Relaxed crystal structures

LiRuO2 (Pnnm), relaxed in r2SCAN:
{"group": "Pnnm", "cell": {"a": 5.081, "b": 4.979, "c": 2.745}, "sites": [["Ru", "2a", 0, 0, 0], ["Li", "2d", 0, 0.5, 0.5], ["O", "4g", 0.2482, 0.33, 0]]}

RhRuO4 (I41md), relaxed in r2SCAN:
{"group": "I4_1md", "cell": {"a": 6.355, "c": 6.188}, "sites": [["Ru", "4a", 0, 0, 0], ["Rh", "4a", 0, 0, 0.4993], ["O", "8b", 0, 0.3049, 0.0027], ["O", "8b", 0, 0.308, 0.4967]]}

RuIrO4 (I41md), relaxed in r2SCAN:
{"group": "I4_1md", "cell": {"a": 6.344, "c": 6.286}, "sites": [["Ru", "4a", 0, 0, 0], ["Ir", "4a", 0, 0, 0.5014], ["O", "8b", 0, 0.3074, 0.0016], ["O", "8b", 0, 0.3074, 0.4999]]}

RuReO4 (C2/m), relaxed in r2SCAN:
{"group": "C2/m", "cell": {"a": 9.428, "b": 5.691, "c": 4.76, "beta": 90.93}, "sites": [["Re", "4g", 0, 0.2751, 0], ["Ru", "4i", 0.2401, 0, 0.5054], ["O", "8j", 0.1404, 0.259, 0.2901], ["O", "4i", 0.0928, 0, 0.8153], ["O", "4i", 0.3839, 0, 0.2114]]}

RuReO4 (I41md), relaxed in PBEsol:
{"group": "I4_1md", "cell": {"a": 6.765, "c": 5.522}, "sites": [["Ru", "4a", 0, 0, 0], ["Re", "4a", 0, 0, 0.4818], ["O", "8b", 0, 0.2967, 0.9851], ["O", "8b", 0, 0.2817, 0.4972]]}

RuReO4 (I41md), relaxed in r2SCAN:
{"group": "I4_1md", "cell": {"a": 6.787, "c": 5.58}, "sites": [["Ru", "4a", 0, 0, 0], ["Re", "4a", 0, 0, 0.4672], ["O", "8b", 0, 0.3056, 0.9785], ["O", "8b", 0, 0.2807, 0.4878]]}

RuReO4 (P21), relaxed in PBEsol:
{"group": "P2_1", "cell": {"a": 5.647, "b": 4.731, "c": 5.515, "beta": 121.12}, "sites": [["Ru", "2a", 0.2364, 0.99, 0.7641], ["Re", "2a", 0.764, -0.0001, 0.7343], ["O", "2a", 0.0964, 0.2136, 0.9771], ["O", "2a", 0.8791, 0.7843, 0.5199], ["O", "2a", 0.3911, 0.6818, 0.0618], ["O", "2a", 0.5986, 0.2968, 0.4419]]}

RuReO4 (Pc), relaxed in PBEsol:
{"group": "Pc", "cell": {"a": 5.654, "b": 4.723, "c": 5.539, "beta": 121.47}, "sites": [["Ru", "2a", 0.2364, 0.7454, 0.014], ["Re", "2a", 0.7635, 0.7553, 0.983], ["O", "2a", 0.0923, 0.9617, 0.2259], ["O", "2a", 0.8816, 0.5317, 0.7707], ["O", "2a", 0.4041, 0.4352, 0.3102], ["O", "2a", 0.6064, 0.0487, 0.6885]]}

RuReO4 (Pc), relaxed in r2SCAN:
{"group": "Pc", "cell": {"a": 5.662, "b": 4.749, "c": 5.579, "beta": 121.45}, "sites": [["Ru", "2a", 0.233, 0.7456, 0.015], ["Re", "2a", 0.7615, 0.756, 0.9837], ["O", "2a", 0.0861, 0.9615, 0.2243], ["O", "2a", 0.8801, 0.5294, 0.775], ["O", "2a", 0.4055, 0.4319, 0.314], ["O", "2a", 0.6048, 0.0454, 0.6893]]}
